Relaxed surfaces of Si (P63/mmc)

Miller indices refer to the conventional cell with roughly a = 3.8 Å, c = 12.6 Å. A slab's termination, or an adsorbate's site, needn't be the most stable one. Unless it was free, the lattice is the bulk crystal's, which may come from another functional.

A (10-14) slab (Si40), relaxed in r2SCAN:
40
Lattice="3.841 0 0 0 18.339 0 0 0 24.969" pbc="T T F"
Si 1.921 1.918 7.362
Si 0 9.198 7.61
Si 0 6.931 7.772
Si 0 0.912 8.154
Si 0 12.982 8.236
Si 1.921 5.746 8.291
Si 1.921 14.195 8.7
Si 1.921 9.162 9.016
Si 1.921 3.55 9.082
Si 0 17.529 9.641
Si 1.921 16.231 9.754
Si 1.921 7.149 10.21
Si 0 3.222 10.436
Si 0 12.125 10.45
Si 1.921 10.807 10.695
Si 0 0.99 11.266
Si 0 6.805 11.511
Si 1.921 15.108 11.847
Si 0 13.779 12.113
Si 0 4.619 12.363
Si 1.921 0.684 12.606
Si 1.921 9.863 12.856
Si 0 8.534 13.122
Si 1.921 16.837 13.458
Si 1.921 4.313 13.703
Si 0 12.835 14.274
Si 1.921 2.081 14.533
Si 1.921 11.516 14.519
Si 0 16.493 14.759
Si 0 7.41 15.215
Si 1.921 6.113 15.328
Si 0 1.753 15.887
Si 0 14.479 15.953
Si 0 9.446 16.269
Si 1.921 10.66 16.733
Si 0 17.896 16.678
Si 1.921 4.391 16.815
Si 1.921 16.711 17.197
Si 1.921 14.444 17.359
Si 0 3.385 17.607

A (31-43) slab (Si96), relaxed in r2SCAN:
96
Lattice="13.192 0 0 2.7959 13.5639 0 0 0 24.2918" pbc="T T F"
Si 0.78 3.366 7.089
Si 10.022 11.766 7.22
Si 13.199 8.504 7.453
Si 8.454 0.119 7.582
Si 6.173 10.972 7.571
Si 7.868 12.479 7.56
Si 13.424 13.198 7.649
Si 4.29 12.254 7.713
Si 1.718 1.117 7.795
Si 9.365 4.013 8.079
Si 4.074 0.898 8.218
Si 5.501 2.723 8.228
Si 7.815 2.255 8.284
Si 1.776 7.256 8.296
Si 13.689 10.883 8.306
Si 11.685 3.483 8.358
Si 5.991 6.47 8.376
Si 2.198 4.888 8.519
Si 2.762 10.885 8.88
Si 4.593 4.685 9.052
Si 8.218 5.834 9.059
Si 11.534 1.247 9.163
Si 11.963 7.391 9.26
Si 9.629 7.656 9.255
Si 3.169 8.624 9.571
Si 10.162 11.466 9.601
Si 6.527 10 9.698
Si 0.566 0.883 9.819
Si 12.121 5.113 10.044
Si 5.382 7.985 10.076
Si 8.8 9.621 10.171
Si 12.394 10.958 10.24
Si 4.328 0.15 10.494
Si 7.906 1.635 10.61
Si 1.157 4.71 10.63
Si 3.574 12.26 10.622
Si 9.388 13.256 10.943
Si 10.186 1.165 11.077
Si 12.622 8.771 11.056
Si 5.845 11.794 11.056
Si 1.347 2.48 11.344
Si 4.87 3.916 11.352
Si 8.495 5.361 11.433
Si 14.914 8.369 11.506
Si 3.613 1.976 11.829
Si 13.211 12.514 11.791
Si 7.13 3.472 11.88
Si 10.734 4.84 11.955
Si 1.899 6.152 12.337
Si 5.503 7.52 12.412
Si 9.019 9.016 12.463
Si 15.41 12.042 12.501
Si 10.911 2.623 12.786
Si 4.138 5.632 12.858
Si 7.763 7.076 12.939
Si 11.286 8.512 12.948
Si 13.203 2.221 13.236
Si 2.446 9.827 13.214
Si 9.584 12.762 13.236
Si 6.041 11.3 13.349
Si 11.476 6.283 13.661
Si 4.727 9.358 13.682
Si 11.855 12.297 13.669
Si 8.305 10.842 13.798
Si 0.238 0.035 14.052
Si 3.832 1.371 14.121
Si 7.251 3.008 14.216
Si 13.703 5.879 14.248
Si 12.067 10.109 14.473
Si 6.106 0.992 14.593
Si 9.464 2.368 14.721
Si 5.267 13.09 14.691
Si 3.004 3.337 15.037
Si 13.862 3.601 15.032
Si 14.291 9.746 15.129
Si 4.415 5.158 15.233
Si 8.04 6.308 15.24
Si 9.871 0.107 15.412
Si 10.435 6.105 15.773
Si 6.641 4.523 15.916
Si 14.139 7.509 15.934
Si 12.136 0.109 15.986
Si 10.857 3.736 15.996
Si 4.818 8.738 16.008
Si 7.131 8.269 16.064
Si 8.559 10.094 16.073
Si 3.268 6.979 16.213
Si 10.915 9.875 16.497
Si 15.197 11.358 16.643
Si 11.139 12.302 16.579
Si 6.46 0.02 16.721
Si 4.178 10.873 16.709
Si 7.561 12.077 16.732
Si 12.626 2.489 16.839
Si 5.406 12.791 17.072
Si 11.853 7.626 17.203

A (31-42) slab (Si96), relaxed in r2SCAN:
96
Lattice="13.8491 0 0 -6.3919 12.7546 0 0 0 24.7138" pbc="T T F"
Si 10.458 0.301 7.294
Si 0.982 2.005 7.528
Si -0.126 5.905 7.457
Si -3.519 7.302 7.747
Si -0.95 11.213 7.689
Si 1.426 4.253 7.76
Si 12.443 1.797 7.881
Si 8.238 8.229 8.03
Si 8.329 10.452 7.989
Si 10.097 5.059 8.174
Si 6.349 0.465 8.347
Si -1.61 4.187 8.262
Si 6.261 4.769 8.263
Si -3.351 11.314 8.538
Si 8.579 1.36 8.562
Si 4.338 10.752 8.629
Si 4.359 8.372 8.651
Si 6.337 7.116 8.762
Si 2.564 0.837 8.931
Si 8.324 3.771 8.888
Si 0.474 7.631 9.16
Si 0.38 10.086 9.378
Si 6.553 11.17 9.412
Si 4.732 1.59 9.586
Si 2.777 4.763 9.556
Si 2.68 7.111 9.774
Si 12.868 0.714 9.931
Si 4.894 3.888 9.932
Si -3.164 7.731 10.087
Si 2.577 10.87 10.242
Si -1.048 4.516 10.522
Si -3.151 10.086 10.536
Si 8.973 0.43 10.707
Si 1.125 1.406 10.699
Si -1.061 6.855 10.746
Si 1.141 3.761 10.992
Si 9.029 4.372 11.14
Si 6.881 7.639 11.058
Si -1 10.728 11.236
Si 11.109 1.147 11.428
Si 9.036 6.719 11.447
Si 6.897 9.997 11.419
Si 5.315 0.33 11.589
Si 11.12 3.486 11.772
Si 3.186 7.502 12.068
Si -4.817 10.674 12.08
Si 5.339 4.279 12.212
Si 3.207 9.844 12.327
Si 7.446 1.042 12.387
Si 5.314 6.607 12.501
Si 1.621 0.212 12.634
Si 7.468 3.384 12.646
Si -0.467 7.4 12.941
Si 5.338 10.556 13.125
Si 3.756 0.889 13.295
Si 1.617 4.168 13.267
Si -0.456 9.739 13.286
Si 11.653 0.158 13.478
Si 1.624 6.514 13.574
Si 3.772 3.247 13.656
Si 9.512 7.125 13.722
Si 11.714 4.031 13.968
Si -4.32 9.48 14.015
Si 1.68 10.456 14.007
Si -0.045 0.8 14.178
Si -2.148 6.37 14.192
Si 8.076 0.016 14.471
Si -0.032 3.155 14.627
Si 5.759 6.998 14.782
Si -2.215 10.172 14.783
Si 7.973 3.775 14.94
Si 5.921 9.296 15.128
Si 7.876 6.123 15.157
Si 10.273 0.8 15.336
Si -2.291 12.47 15.302
Si 10.179 3.255 15.554
Si 2.329 7.115 15.826
Si 8.09 10.049 15.783
Si 4.316 3.77 15.952
Si 6.315 0.134 16.085
Si 6.294 2.514 16.062
Si 2.074 9.526 16.152
Si 7.612 12.326 16.175
Si 4.304 10.421 16.367
Si 0.556 5.827 16.54
Si 4.392 6.117 16.451
Si -1.586 6.699 16.452
Si 2.324 0.434 16.725
Si 2.416 2.657 16.683
Si -1.79 9.089 16.833
Si 0.323 3.584 16.967
Si 9.227 6.633 16.954
Si 5.212 12.427 17.024
Si -4.178 8.881 17.186
Si 10.779 4.981 17.257
Si 0.195 10.585 17.42
